Relaxed structures: Zn0.1875Cd0.8125Te/Cd0.5Mg0.5Te on Zn0.125Cd0.875Te(001)

Each layer is strained to the substrate's lattice, and an alloy is one quasirandom cell.

Bulk Zn0.1875Cd0.8125Te, strained in its (001) plane (Zn0.1875Cd0.8125Te), relaxed in r2SCAN+rVV10:
{"group": "Pmm2", "cell": {"a": 9.154, "b": 9.154, "c": 12.814}, "sites": [["Cd", "1b", 0, 0.5, 0.062], ["Cd", "1c", 0.5, 0, 0.0626], ["Cd", "1c", 0.5, 0, 0.5628], ["Cd", "1d", 0.5, 0.5, 0.0616], ["Cd", "1d", 0.5, 0.5, 0.5634], ["Cd", "4i", 0.2424, 0.2471, 0.3149], ["Cd", "4i", 0.2434, 0.2481, 0.8101], ["Te", "2e", 0.2378, 0, 0.1824], ["Te", "2e", 0.2382, 0, 0.6798], ["Te", "2f", 0.2375, 0.5, 0.6824], ["Te", "2f", 0.2492, 0.5, 0.1897], ["Te", "2g", 0, 0.2381, 0.945], ["Te", "2g", 0, 0.2501, 0.452], ["Te", "2h", 0.5, 0.2492, 0.4354], ["Te", "2h", 0.5, 0.2498, 0.9327], ["Zn", "1a", 0, 0, 0.0636], ["Zn", "1a", 0, 0, 0.562], ["Zn", "1b", 0, 0.5, 0.5632]]}

Bulk Cd0.5Mg0.5Te, strained in its (001) plane (8 Cd, 8 Mg and 16 Te atoms), relaxed in r2SCAN+rVV10:
32
Lattice="9.1542 0 0 0 9.1542 0 0 0 13.0159" pbc="T T T"
Mg 4.58 4.583 0.806
Mg 9.152 4.58 0.811
Cd 9.142 9.142 0.798
Mg 4.579 9.151 0.799
Te 2.29 4.576 2.39
Te 6.865 4.614 2.411
Te 6.834 9.126 2.438
Te 2.31 9.15 2.412
Cd 6.858 2.3 4.043
Cd 2.292 2.292 4.056
Cd 2.299 6.857 4.065
Mg 6.865 6.863 4.062
Te 4.578 2.311 5.715
Te 9.15 2.293 5.695
Te 4.609 6.834 5.694
Te 9.132 6.865 5.674
Mg 4.579 4.579 7.327
Cd 9.143 4.585 7.346
Cd 4.586 9.144 7.324
Cd 9.151 9.15 7.333
Te 2.316 4.609 8.951
Te 6.829 4.577 8.978
Te 2.293 9.133 8.976
Te 6.867 9.153 8.999
Cd 2.301 2.3 10.59
Mg 6.864 2.291 10.577
Mg 2.292 6.864 10.591
Mg 6.86 6.862 10.583
Te 4.613 2.291 12.23
Te 9.129 2.315 12.202
Te 9.152 6.83 12.174
Te 4.577 6.866 12.202

A superlattice of the two layers (32 Cd, 12 Mg, 48 Te and 4 Zn atoms), relaxed in r2SCAN:
96
Lattice="9.1542 0 0 0 9.1542 0 0 0 38.7452" pbc="T T T"
Cd -0.001 4.584 0.731
Cd 4.578 4.584 0.796
Cd 4.578 9.149 0.794
Zn 9.153 9.15 0.768
Te 6.992 -0.001 2.309
Te 2.162 9.152 2.302
Te 2.261 4.581 2.403
Te 6.894 4.578 2.409
Cd 2.209 2.262 4.004
Cd 6.946 2.262 4.011
Cd 2.209 6.894 4.011
Cd 6.946 6.893 4.013
Te 4.576 2.28 5.546
Te 4.577 6.875 5.549
Te 0.003 2.29 5.774
Te 0.001 6.865 5.777
Zn 0.001 0.001 7.181
Cd 4.577 0.001 7.189
Zn 0.002 4.576 7.203
Cd 4.578 4.576 7.191
Te 2.18 0 8.691
Te 6.975 0 8.69
Te 2.177 4.577 8.725
Te 6.979 4.577 8.724
Cd 2.221 2.271 10.362
Cd 6.934 2.271 10.361
Cd 2.222 6.884 10.362
Cd 6.933 6.884 10.362
Te 4.577 2.284 11.916
Te 4.577 6.869 11.917
Te 0 2.18 12.103
Te 0.001 6.975 12.104
Zn 0.001 0.001 13.629
Cd 4.577 0 13.578
Cd 0 4.577 13.607
Cd 4.575 4.575 13.558
Te 2.197 0.002 15.131
Te 6.957 0.001 15.129
Te 2.305 4.574 15.222
Te 6.848 4.575 15.218
Cd 2.277 2.26 16.83
Cd 6.875 2.26 16.824
Cd 2.279 6.894 16.822
Cd 6.874 6.894 16.82
Te 4.579 2.27 18.477
Te 9.15 2.313 18.492
Te 9.153 6.834 18.482
Te 4.577 6.887 18.471
Mg 4.584 4.58 20.044
Mg 4.583 0.001 20.072
Mg 9.147 4.576 20.102
Cd 9.143 9.147 20.104
Te 2.305 4.577 21.642
Te 6.848 4.614 21.665
Te 6.821 9.127 21.716
Te 2.327 9.152 21.692
Cd 2.301 2.301 23.321
Cd 6.849 2.307 23.307
Cd 2.307 6.851 23.327
Mg 6.856 6.857 23.316
Te 9.15 2.295 24.949
Te 9.126 6.863 24.918
Te 4.578 2.319 24.989
Te 4.616 6.827 24.958
Mg 4.581 4.583 26.591
Cd 9.141 4.589 26.597
Cd 4.587 9.141 26.583
Cd 9.148 9.147 26.584
Te 2.317 4.614 28.199
Te 6.827 4.578 28.228
Te 2.291 9.126 28.232
Te 6.867 9.15 28.26
Cd 2.303 2.304 29.834
Mg 6.859 2.298 29.819
Mg 2.297 6.857 29.841
Mg 6.854 6.853 29.83
Te 9.122 2.325 31.434
Te 9.149 6.818 31.401
Te 4.578 6.853 31.442
Te 4.617 2.303 31.474
Mg 4.583 9.146 33.021
Cd 9.137 9.139 33.023
Mg 4.587 4.587 33.075
Mg 9.147 4.582 33.061
Te 2.278 4.579 34.642
Te 2.313 9.15 34.618
Te 6.88 4.614 34.674
Te 6.83 9.117 34.655
Cd 2.263 2.273 36.285
Cd 6.888 2.276 36.278
Cd 2.269 6.879 36.299
Mg 6.891 6.879 36.3
Te 4.577 2.29 37.903
Te 4.607 6.866 37.884
Te 9.152 2.174 37.97
Te 9.131 6.983 37.953
